Relaxed structures from a DFT study of a regular Ge-Ge bond near the interface of nitrided GeO2 on Ge(001)

They can include metastable forms and reference structures, such as a clean host or a free molecule. Learned potentials proposed many of the starting structures, and made any amorphous part.

A reaction's end (Ge125H6N8O56), relaxed in r2SCAN:
195
Lattice="11.3532 0 0 0 11.3532 0 0.4159 -0.037 28.0251" pbc="T T T"
O 5.638 0 0.21
O 5.667 5.445 0.227
O 0.176 6.186 0.214
Ge 6.979 6.521 0.788
Ge 4.555 10.044 0.772
Ge 1.181 0.934 0.862
Ge 4.47 4.378 1.02
Ge 1.528 7.077 1.041
Ge 10.651 10.583 0.96
Ge 9.572 3.576 1.079
Ge 7.715 1.945 1.2
Ge 5.904 8.435 2.058
Ge 0.174 2.723 2.232
Ge 2.969 11.267 2.227
Ge 8.798 0.068 2.313
Ge 8.641 5.527 2.272
Ge 0.174 8.681 2.255
Ge 5.821 2.843 2.392
Ge 2.956 5.662 2.4
Ge 7.322 9.866 3.546
Ge 10.081 7.101 3.563
Ge 4.384 1.346 3.664
Ge 1.547 4.166 3.688
Ge 4.457 7.14 3.659
Ge 10.151 1.422 3.823
Ge 7.225 4.264 3.829
Ge 1.627 9.913 3.777
Ge 0.135 5.657 5.034
Ge 5.869 11.271 5.014
Ge 2.981 2.772 5.109
Ge 3.049 8.492 5.14
Ge 8.684 8.481 5.053
Ge 8.685 2.833 5.179
Ge 5.823 5.727 5.153
Ge 0.205 11.337 5.181
Ge 7.256 1.351 6.497
Ge 4.399 4.236 6.504
Ge 10.1 4.281 6.541
Ge 1.592 7.032 6.488
Ge 7.267 7.125 6.543
Ge 4.465 9.919 6.528
Ge 10.107 9.889 6.515
Ge 1.592 1.401 6.591
Ge 5.834 2.799 7.892
Ge 2.993 5.636 7.949
Ge 8.684 5.695 7.939
Ge 0.183 8.463 7.907
Ge 3.032 11.322 7.947
Ge 8.685 11.318 7.934
Ge 0.159 2.845 7.964
Ge 5.85 8.512 7.978
Ge 4.43 1.398 9.344
Ge 7.246 4.25 9.298
Ge 1.613 9.869 9.338
Ge 10.084 1.41 9.377
Ge 1.585 4.234 9.39
Ge 4.415 7.067 9.382
Ge 10.117 7.089 9.355
Ge 7.281 9.926 9.376
Ge 0.184 11.289 10.731
Ge 5.848 -0.002 10.757
Ge 3.013 2.792 10.772
Ge 8.636 2.879 10.756
Ge 5.854 5.632 10.771
Ge 0.175 5.683 10.775
Ge 3.005 8.483 10.829
Ge 8.697 8.496 10.769
Ge 1.613 1.323 12.157
Ge 7.191 1.475 12.164
Ge 4.432 4.203 12.189
Ge 10.06 4.319 12.171
Ge 7.287 7.07 12.181
Ge 4.481 9.923 12.208
Ge 10.126 9.891 12.182
Ge 1.569 7.053 12.257
Ge 8.668 0.053 13.441
Ge 11.467 2.78 13.416
Ge 3.03 5.586 13.607
Ge 5.901 8.478 13.617
Ge 3.076 11.324 13.646
Ge 5.768 2.803 13.708
Ge 8.694 5.753 13.692
Ge 11.471 8.453 13.69
Ge 10.04 1.45 14.865
Ge 1.511 4.088 14.857
Ge 7.344 10.027 14.914
Ge 7.279 4.239 15.007
Ge 4.459 7.039 15.002
Ge 1.637 9.881 14.995
Ge 4.375 1.367 15.248
Ge 9.985 7.206 15.303
Ge 11.556 0.084 16.156
Ge 0.33 5.685 16.242
Ge 2.753 8.125 16.348
Ge 8.721 2.856 16.352
Ge 6.018 5.787 16.412
Ge 2.516 2.545 16.508
Ge 9.038 9.272 16.521
Ge 5.962 11.271 16.502
O 1.696 6.741 16.564
O 7.217 7.032 16.91
N 1.209 1.331 17.192
H 9.655 3.693 17.218
N 10.447 10.319 17.191
O 4.928 10.175 17.459
Ge 7.231 1.583 17.784
O 11.526 4.761 17.783
N 2.959 3.629 17.994
O 5.4 5.254 17.988
O 5.694 2.46 18.062
O 3.162 8.219 18.06
N 8.052 9.404 18.122
Ge 7.303 7.786 18.509
Ge 4.692 3.777 18.603
Ge 4.525 9.032 18.727
Ge 1.527 0.656 18.846
Ge 1.553 4.457 18.844
O 11.199 7.876 18.845
Ge 11.097 9.621 18.783
O 1.373 10.255 18.811
O 5.721 7.863 19.201
O 3.186 0.974 19.279
N 8.188 1.13 19.337
O 8.372 6.866 19.498
Ge 8.425 10.621 19.507
O 1.877 5.998 19.595
O 8.497 4.029 19.81
O 0.384 0.962 20.127
O 10.029 10.175 20.07
O 1 3.577 20.239
Ge 0.463 6.872 20.152
O 4.118 9.722 20.266
O 4.801 3.798 20.354
Ge 3.889 0.035 20.585
Ge 8.432 2.456 20.64
Ge 8.839 5.591 20.559
O 7.218 10.118 20.651
O 5.385 0.881 20.836
O 10.557 5.824 20.802
Ge 11.616 2.337 21.184
Ge 5.373 2.533 21.429
O 1.089 7.875 21.424
O 9.913 2.427 21.6
O 7.087 2.682 21.794
O 2.853 0.117 21.973
O 7.967 5.689 22.083
Ge 7.325 9.997 22.386
O 8.242 8.503 22.585
O 1.198 2.269 22.677
O 4.19 2.581 22.743
O 5.72 7.402 22.947
Ge 2.77 1.545 22.983
H 5.949 10.064 22.998
O 8.384 11.266 23.027
Ge 7.439 7.042 23.06
Ge 1.47 7.441 23.064
O 1.563 5.666 23.274
O 3.022 8.152 23.474
O 11.51 8.255 23.899
Ge 4.449 7.377 24.142
O 4.147 5.672 24.41
O 2.943 0.895 24.583
Ge 2.506 5.146 24.696
O 7.716 6.779 24.745
Ge 8.63 -0.027 24.764
H 7.509 3.994 24.828
O 9.495 1.43 25.197
O 2.642 3.485 25.241
Ge 11.087 9.334 25.198
O 9.399 9.812 25.236
O 0.463 10.932 25.161
N 8.341 4.122 25.386
H 5.449 4.512 25.542
O 6.997 11.308 25.457
O 10.425 5.919 25.634
O 4.884 8.173 25.647
Ge 2.024 0.025 25.789
Ge 8.682 5.828 25.829
O 1.869 6.277 25.859
H 5.844 4.151 26.055
O 2.64 9.791 26.141
O 4.959 1.756 26.209
Ge 8.96 2.708 26.298
Ge 3.413 2.543 26.57
Ge 11.677 6.645 26.578
O 11.42 8.387 26.643
Ge 6.38 0.915 26.796
Ge 3.902 8.869 26.941
N 2.183 1.26 27.127
O 10.228 3.41 27.309
N 7.732 1.941 27.41
O 8.398 6.647 27.359
H 10.479 10.293 27.608
O 3.705 3.675 27.876
O 3.136 7.585 27.875

A reaction's end (Ge125H6N8O56), relaxed in r2SCAN:
195
Lattice="11.3532 0 0 0 11.3532 0 0.4159 -0.037 28.0251" pbc="T T T"
O 5.433 0.064 0.156
O 5.636 5.417 0.225
O 0.052 6.759 0.372
Ge 10.395 4.022 0.598
Ge 6.919 6.564 0.744
Ge 4.508 10.046 0.83
Ge 1.196 0.922 0.922
Ge 4.413 4.393 1.031
Ge 10.681 10.585 1.015
Ge 7.509 1.773 1.193
Ge 1.591 7.27 1.157
H 8.542 2.898 1.407
Ge 8.784 5.495 2.004
Ge 5.877 8.423 2.103
Ge 8.772 0.028 2.312
Ge 0.166 2.693 2.283
Ge 2.962 11.264 2.3
Ge 5.731 2.831 2.398
Ge 2.92 5.676 2.423
Ge 0.219 8.786 2.419
Ge 10.091 7.08 3.514
Ge 7.316 9.843 3.57
Ge 4.36 1.353 3.725
Ge 1.548 4.143 3.716
Ge 7.3 4.281 3.658
Ge 4.426 7.144 3.689
Ge 10.095 1.427 3.812
Ge 1.651 9.991 3.917
Ge 0.131 5.655 5.027
Ge 8.699 8.452 5.043
Ge 5.873 11.273 5.032
Ge 8.663 2.869 5.143
Ge 5.887 5.72 5.074
Ge 0.178 0.052 5.227
Ge 2.981 2.787 5.16
Ge 3.058 8.5 5.201
Ge 7.262 1.372 6.487
Ge 4.453 4.25 6.48
Ge 10.094 4.284 6.533
Ge 1.582 7.028 6.498
Ge 7.272 7.113 6.53
Ge 10.11 9.889 6.511
Ge 1.581 1.436 6.638
Ge 4.483 9.927 6.562
Ge 5.843 2.804 7.896
Ge 3.019 5.639 7.931
Ge 8.684 5.694 7.935
Ge 0.184 8.467 7.912
Ge 8.689 11.325 7.923
Ge 0.147 2.871 7.989
Ge 5.868 8.505 7.985
Ge 3.029 11.329 7.96
Ge 4.433 1.405 9.346
Ge 7.255 4.249 9.302
Ge 1.616 9.869 9.344
Ge 10.086 1.41 9.382
Ge 1.601 4.248 9.387
Ge 4.423 7.067 9.382
Ge 10.114 7.091 9.353
Ge 7.293 9.931 9.374
Ge 0.189 11.29 10.735
Ge 5.853 -0.003 10.753
Ge 3.016 2.794 10.773
Ge 8.64 2.876 10.76
Ge 5.859 5.629 10.771
Ge 0.182 5.691 10.768
Ge 3.012 8.481 10.829
Ge 8.706 8.502 10.772
Ge 1.619 1.324 12.16
Ge 7.194 1.472 12.163
Ge 4.439 4.199 12.187
Ge 10.072 4.316 12.165
Ge 7.29 7.072 12.177
Ge 4.488 9.921 12.205
Ge 10.135 9.892 12.188
Ge 1.57 7.055 12.251
Ge 8.671 0.054 13.441
Ge 11.472 2.779 13.42
Ge 3.026 5.581 13.591
Ge 5.904 8.473 13.617
Ge 3.085 11.319 13.645
Ge 5.772 2.795 13.707
Ge 8.698 5.749 13.681
Ge 11.485 8.453 13.691
Ge 10.046 1.448 14.869
Ge 1.525 4.082 14.857
Ge 7.354 10.016 14.909
Ge 7.283 4.234 14.999
Ge 4.448 7.027 14.984
Ge 1.654 9.876 15.001
Ge 4.389 1.352 15.251
Ge 10.001 7.19 15.287
Ge 11.567 0.076 16.154
Ge 0.348 5.684 16.238
Ge 8.726 2.861 16.351
Ge 5.995 5.77 16.391
Ge 2.773 8.12 16.36
Ge 2.526 2.528 16.506
Ge 9.064 9.25 16.493
Ge 5.983 11.258 16.51
O 1.692 6.757 16.588
O 7.15 7.067 16.848
N 1.224 1.315 17.196
H 9.658 3.704 17.212
N 10.461 10.303 17.181
O 4.964 10.173 17.493
Ge 7.24 1.586 17.782
O 11.525 4.756 17.772
N 2.951 3.591 18.01
O 5.389 5.235 17.975
O 5.702 2.448 18.096
O 3.218 8.192 18.065
N 8.085 9.369 18.087
Ge 7.325 7.756 18.468
Ge 4.685 3.764 18.612
Ge 4.573 9.01 18.747
Ge 1.557 0.628 18.841
Ge 1.536 4.421 18.842
Ge 11.105 9.609 18.778
O 1.388 10.231 18.795
O 11.244 7.87 18.861
O 5.771 7.839 19.227
O 3.21 0.945 19.296
N 8.21 1.117 19.32
O 8.442 6.736 19.297
Ge 8.424 10.605 19.46
O 1.903 5.951 19.593
O 8.628 3.983 19.799
O 0.435 0.915 20.144
O 10.019 10.157 20.057
O 0.878 3.582 20.218
Ge 0.527 6.873 20.161
O 4.133 9.693 20.283
O 4.762 3.777 20.365
Ge 8.895 5.58 20.496
O 7.127 10.102 20.503
Ge 3.905 0.008 20.608
Ge 8.459 2.426 20.64
O 5.395 0.863 20.873
O 10.579 5.911 20.858
Ge 11.618 2.294 21.187
Ge 5.38 2.528 21.437
O 1.259 7.857 21.395
O 9.92 2.321 21.628
O 7.094 2.719 21.748
O 7.928 5.712 21.95
O 2.885 0.081 22.012
Ge 7.149 9.978 22.239
O 8.153 8.544 22.426
O 1.228 2.257 22.664
O 4.206 2.563 22.766
H 5.758 9.911 22.816
O 8.085 -0.008 22.864
Ge 2.789 1.525 23.002
Ge 7.588 7.03 23.043
Ge 1.566 7.496 23.064
O 5.856 7.186 23.239
O 1.595 5.733 23.372
O 3.15 8.11 23.517
O 11.597 8.414 23.771
Ge 4.506 7.324 24.317
O 8.491 6.845 24.503
Ge 8.413 0.101 24.583
O 2.926 0.903 24.624
Ge 2.441 5.195 24.843
O 4.122 5.672 24.757
O 9.168 1.629 24.973
Ge 10.97 9.456 25.017
O 9.306 9.984 24.957
O 0.404 11.021 25.185
O 2.499 3.51 25.308
O 6.816 11.307 25.359
O 4.916 8.264 25.736
Ge 1.983 0.031 25.822
N 8 4.237 25.868
H 6.995 4.151 25.978
Ge 8.606 5.924 25.961
O 1.724 6.312 25.979
O 4.967 1.983 26.17
O 10.321 5.662 26.241
O 2.548 9.768 26.183
Ge 8.829 2.689 26.356
O 11.065 8.439 26.435
Ge 3.351 2.579 26.592
Ge 6.249 0.911 26.721
Ge 11.566 6.792 26.676
Ge 3.867 8.919 26.996
N 2.212 1.233 27.18
O 7.944 7.012 27.174
O 10.276 2.866 27.308
N 7.662 1.782 27.398
H 10.602 10.149 27.668
O 3.629 3.734 27.882
H 0.695 4.523 27.914
O 3.162 7.576 27.889

A reaction's end (Ge125H6N8O56), relaxed in r2SCAN:
195
Lattice="11.3532 0 0 0 11.3532 0 0.4159 -0.037 28.0251" pbc="T T T"
O 5.631 5.479 0.146
O 5.495 0.055 0.152
O 0.124 6.204 0.205
Ge 1.198 0.932 0.845
Ge 6.899 6.588 0.761
Ge 4.499 10.057 0.768
Ge 10.651 10.599 0.935
Ge 9.563 3.588 1.022
Ge 4.452 4.409 0.967
Ge 1.497 7.073 1.018
Ge 7.709 1.939 1.187
Ge 5.866 8.476 2.065
Ge 0.182 2.718 2.202
Ge 8.573 5.567 2.206
Ge 0.166 8.697 2.237
Ge 2.948 11.27 2.244
Ge 8.796 0.068 2.303
Ge 5.798 2.856 2.345
Ge 2.949 5.675 2.377
Ge 10.068 7.126 3.543
Ge 7.317 9.878 3.547
H 9.891 4.538 3.551
Ge 4.385 1.357 3.65
H 10.312 3.928 3.688
Ge 1.571 4.175 3.684
Ge 4.436 7.153 3.656
Ge 10.15 1.399 3.821
Ge 7.195 4.264 3.799
Ge 1.614 9.907 3.783
Ge 0.165 5.696 5.05
Ge 8.679 8.492 5.05
Ge 5.865 11.285 5.008
Ge 2.991 2.776 5.106
Ge 5.81 5.731 5.137
Ge 3.045 8.501 5.146
Ge 8.659 2.82 5.185
Ge 0.204 11.329 5.186
Ge 7.24 1.353 6.51
Ge 4.397 4.246 6.506
Ge 10.101 4.288 6.537
Ge 1.6 7.057 6.513
Ge 7.263 7.124 6.531
Ge 4.464 9.932 6.523
Ge 10.1 9.894 6.522
Ge 1.59 1.408 6.586
Ge 5.826 2.81 7.9
Ge 8.683 5.699 7.934
Ge 0.178 8.478 7.92
Ge 3.03 11.332 7.944
Ge 8.681 11.324 7.939
Ge 0.156 2.853 7.962
Ge 2.995 5.643 7.958
Ge 5.851 8.517 7.97
Ge 4.426 1.404 9.347
Ge 7.247 4.257 9.3
Ge 1.614 9.882 9.344
Ge 10.085 1.416 9.378
Ge 1.583 4.237 9.391
Ge 4.42 7.075 9.384
Ge 10.113 7.092 9.357
Ge 7.279 9.927 9.377
Ge 0.185 11.297 10.736
Ge 5.848 0.001 10.756
Ge 3.012 2.797 10.775
Ge 8.638 2.885 10.757
Ge 5.856 5.638 10.774
Ge 0.174 5.686 10.775
Ge 3.007 8.489 10.83
Ge 8.697 8.501 10.772
Ge 1.613 1.33 12.163
Ge 7.192 1.478 12.162
Ge 4.434 4.208 12.189
Ge 10.062 4.323 12.173
Ge 7.288 7.075 12.185
Ge 4.482 9.928 12.209
Ge 10.129 9.895 12.184
Ge 1.571 7.057 12.255
Ge 8.671 0.059 13.44
Ge 11.469 2.786 13.421
Ge 3.033 5.591 13.607
Ge 5.903 8.484 13.62
Ge 3.079 11.328 13.649
Ge 5.77 2.805 13.706
Ge 8.696 5.757 13.694
Ge 11.475 8.456 13.69
Ge 10.043 1.453 14.868
Ge 1.516 4.092 14.86
Ge 7.35 10.03 14.914
Ge 7.281 4.24 15.005
Ge 4.462 7.043 15.003
Ge 1.641 9.883 14.996
Ge 4.38 1.369 15.251
Ge 9.992 7.206 15.303
Ge 11.561 0.086 16.157
Ge 0.336 5.687 16.249
Ge 8.724 2.861 16.352
Ge 6.02 5.787 16.41
Ge 2.758 8.128 16.353
Ge 2.521 2.546 16.51
Ge 9.049 9.269 16.514
Ge 5.971 11.273 16.503
O 1.698 6.747 16.572
O 7.223 7.028 16.906
N 1.215 1.331 17.193
H 9.657 3.701 17.216
N 10.453 10.318 17.191
O 4.941 10.173 17.459
Ge 7.237 1.588 17.786
O 11.53 4.762 17.789
N 2.961 3.625 18.001
O 5.399 5.254 17.985
O 5.699 2.462 18.068
O 3.172 8.223 18.064
N 8.065 9.397 18.113
Ge 7.315 7.781 18.505
Ge 4.694 3.778 18.606
Ge 4.54 9.03 18.729
Ge 1.54 0.653 18.844
Ge 11.102 9.623 18.785
O 1.379 10.254 18.809
Ge 1.556 4.455 18.851
O 11.213 7.88 18.858
O 5.732 7.855 19.197
O 3.2 0.968 19.273
N 8.2 1.131 19.333
O 8.386 6.854 19.485
Ge 8.428 10.621 19.495
O 1.89 5.997 19.597
O 8.538 4.026 19.812
O 0.404 0.958 20.131
O 10.03 10.178 20.068
O 0.995 3.584 20.25
Ge 0.486 6.88 20.164
O 4.132 9.721 20.268
O 4.802 3.799 20.356
Ge 3.903 0.035 20.584
Ge 8.45 2.454 20.642
Ge 8.862 5.592 20.559
O 7.193 10.111 20.606
O 5.396 0.883 20.839
O 10.573 5.846 20.822
Ge 11.629 2.33 21.191
Ge 5.387 2.537 21.429
O 1.134 7.878 21.43
O 9.927 2.408 21.608
O 7.099 2.691 21.782
O 2.868 0.117 21.973
O 7.981 5.683 22.078
Ge 7.279 9.989 22.343
O 8.2 8.499 22.538
O 1.214 2.259 22.684
O 4.206 2.584 22.746
H 5.899 10.033 22.949
Ge 2.791 1.544 22.987
Ge 7.426 7.032 23.041
O 5.694 7.333 22.953
O 8.323 11.276 22.966
Ge 1.496 7.441 23.075
O 1.627 5.664 23.256
O 3.046 8.124 23.527
O 11.52 8.26 23.889
Ge 4.47 7.341 24.197
O 2.986 0.875 24.583
O 4.177 5.651 24.578
Ge 8.584 0.027 24.698
Ge 2.508 5.14 24.715
O 7.715 6.849 24.733
O 9.392 1.537 25.073
O 2.601 3.464 25.217
Ge 11.066 9.358 25.168
O 9.39 9.883 25.174
O 0.467 10.95 25.162
H 7.121 4.071 25.311
O 6.951 -0.031 25.402
N 8.089 4.185 25.584
O 10.331 5.858 25.678
O 4.91 8.197 25.668
Ge 2.042 0.012 25.78
O 1.783 6.258 25.837
Ge 8.586 5.885 25.876
O 2.613 9.762 26.139
O 5.045 1.952 26.156
Ge 8.895 2.731 26.286
Ge 3.423 2.561 26.54
Ge 11.601 6.637 26.563
O 11.332 8.378 26.607
Ge 6.352 0.929 26.75
Ge 3.879 8.849 26.947
N 2.252 1.235 27.122
O 10.231 3.355 27.258
O 8.314 6.813 27.347
N 7.769 1.833 27.397
H 10.477 10.302 27.585
O 3.674 3.728 27.826
O 3.108 7.538 27.833

A reaction's end (Ge125H6N8O56), relaxed in r2SCAN:
195
Lattice="11.3532 0 0 0 11.3532 0 0.4159 -0.037 28.0251" pbc="T T T"
O 5.562 0.037 0.138
O 5.685 5.413 0.211
O 0.11 6.173 0.162
H 9.941 1.799 0.505
Ge 7.027 6.451 0.809
Ge 4.591 10.004 0.777
Ge 1.256 0.897 0.896
Ge 9.922 3.389 0.86
Ge 4.435 4.406 0.993
Ge 1.477 7.051 0.994
Ge 10.681 10.602 0.951
Ge 7.377 1.668 1.211
H 8.359 2.901 1.579
Ge 5.976 8.409 2.058
Ge 8.76 5.37 2.174
Ge 0.146 8.649 2.227
Ge 3.007 11.193 2.25
Ge 8.828 0.038 2.321
Ge 0.407 2.765 2.283
Ge 5.664 2.831 2.427
Ge 2.954 5.703 2.384
Ge 10.061 7.047 3.533
Ge 4.469 7.168 3.643
Ge 7.345 9.855 3.572
Ge 4.327 1.308 3.732
Ge 10.175 1.489 3.757
Ge 1.651 4.213 3.781
Ge 7.234 4.233 3.751
Ge 1.608 9.864 3.762
Ge 0.139 5.667 5.045
Ge 5.881 11.265 5.032
Ge 0.199 -0.007 5.13
Ge 5.842 5.709 5.098
Ge 3.05 8.485 5.146
Ge 8.705 8.451 5.053
Ge 3.001 2.763 5.198
Ge 8.68 2.835 5.153
Ge 7.281 1.344 6.497
Ge 4.452 4.238 6.52
Ge 10.101 4.272 6.531
Ge 1.603 7.027 6.499
Ge 7.267 7.102 6.524
Ge 4.466 9.912 6.533
Ge 10.122 9.889 6.495
Ge 1.565 1.383 6.603
Ge 5.869 2.795 7.903
Ge 3.011 5.626 7.949
Ge 8.689 5.688 7.931
Ge 0.198 8.471 7.904
Ge 3.03 11.316 7.949
Ge 8.701 11.304 7.931
Ge 0.144 2.834 7.971
Ge 5.854 8.493 7.969
Ge 4.437 1.397 9.336
Ge 7.267 4.247 9.31
Ge 10.123 7.09 9.343
Ge 1.622 9.865 9.348
Ge 10.084 1.399 9.389
Ge 1.59 4.223 9.381
Ge 4.423 7.06 9.387
Ge 7.286 9.913 9.365
Ge 5.854 -0.011 10.747
Ge 0.192 11.284 10.737
Ge 3.02 2.787 10.768
Ge 8.646 2.872 10.768
Ge 5.863 5.627 10.775
Ge 0.182 5.68 10.763
Ge 3.014 8.476 10.834
Ge 8.703 8.491 10.765
Ge 1.622 1.319 12.16
Ge 7.192 1.467 12.163
Ge 4.437 4.198 12.188
Ge 10.074 4.316 12.171
Ge 7.295 7.067 12.182
Ge 4.49 9.92 12.208
Ge 10.13 9.885 12.183
Ge 1.574 7.046 12.255
Ge 8.672 0.05 13.44
Ge 11.478 2.778 13.418
Ge 3.035 5.582 13.607
Ge 5.909 8.476 13.618
Ge 3.086 11.321 13.648
Ge 5.771 2.798 13.708
Ge 8.703 5.75 13.691
Ge 11.477 8.448 13.689
Ge 10.046 1.448 14.864
Ge 1.518 4.087 14.861
Ge 7.349 10.025 14.916
Ge 7.284 4.237 15.004
Ge 4.464 7.037 15.001
Ge 1.643 9.877 14.994
Ge 4.381 1.366 15.252
Ge 9.993 7.203 15.304
Ge 11.563 0.082 16.156
Ge 0.337 5.683 16.247
Ge 2.759 8.123 16.35
Ge 8.727 2.857 16.35
Ge 6.022 5.785 16.412
Ge 2.521 2.544 16.512
Ge 9.047 9.27 16.518
Ge 5.97 11.271 16.506
O 1.702 6.739 16.57
O 7.22 7.032 16.909
N 1.216 1.327 17.193
H 9.66 3.695 17.215
N 10.454 10.316 17.192
O 4.932 10.182 17.466
Ge 7.235 1.589 17.785
O 11.529 4.759 17.788
N 2.96 3.627 18.002
O 5.403 5.252 17.987
O 5.697 2.46 18.07
O 3.17 8.22 18.061
N 8.058 9.405 18.116
Ge 7.309 7.788 18.507
Ge 4.693 3.778 18.607
Ge 4.532 9.034 18.731
Ge 1.53 0.655 18.849
Ge 11.1 9.621 18.786
O 1.376 10.255 18.817
Ge 1.555 4.458 18.852
O 11.206 7.877 18.853
O 5.728 7.863 19.201
O 3.185 0.977 19.293
N 8.196 1.138 19.337
O 8.382 6.868 19.492
Ge 8.427 10.627 19.499
O 1.88 6 19.601
O 8.51 4.038 19.822
O 0.383 0.965 20.126
O 10.028 10.177 20.069
O 0.995 3.585 20.25
Ge 0.473 6.879 20.164
O 4.12 9.721 20.27
O 4.797 3.799 20.359
Ge 3.89 0.033 20.595
Ge 8.436 2.462 20.645
Ge 8.845 5.603 20.567
O 7.203 10.127 20.625
O 5.385 0.881 20.846
O 10.561 5.842 20.821
Ge 11.617 2.336 21.187
Ge 5.372 2.535 21.433
O 1.11 7.89 21.424
O 9.915 2.424 21.608
O 7.085 2.69 21.792
O 2.861 0.109 21.99
O 7.96 5.709 22.083
Ge 7.3 10.021 22.363
O 8.205 8.523 22.565
O 1.198 2.258 22.682
O 4.188 2.582 22.749
O 5.671 7.381 22.928
Ge 2.771 1.542 22.993
Ge 7.4 7.063 23.042
H 5.923 10.082 22.974
O 8.36 11.302 22.984
Ge 1.474 7.466 23.072
O 1.609 5.687 23.244
O 3.023 8.153 23.523
O 11.51 8.308 23.88
Ge 4.453 7.369 24.179
O 2.948 0.896 24.598
O 4.162 5.676 24.553
Ge 8.597 0.046 24.72
Ge 2.494 5.167 24.703
O 7.639 6.849 24.736
H 7.182 4.107 24.943
O 9.387 1.544 25.171
O 2.574 3.494 25.225
Ge 11.058 9.371 25.185
O 9.381 9.898 25.207
O 0.459 10.962 25.181
O 6.943 -0.003 25.381
N 8.047 4.196 25.459
O 10.306 5.986 25.545
O 4.892 8.222 25.652
Ge 2.025 0.032 25.81
Ge 8.571 5.876 25.832
O 1.766 6.29 25.818
O 4.979 1.921 26.135
O 2.617 9.799 26.205
Ge 8.804 2.798 26.287
Ge 3.384 2.583 26.546
Ge 11.569 6.648 26.531
O 11.343 8.396 26.622
Ge 6.314 0.948 26.712
Ge 3.888 8.849 26.961
N 2.214 1.267 27.147
O 10.022 3.74 27.163
O 8.331 6.747 27.338
N 7.668 1.922 27.419
H 10.527 10.377 27.583
O 3.677 3.751 27.819
O 3.116 7.532 27.84
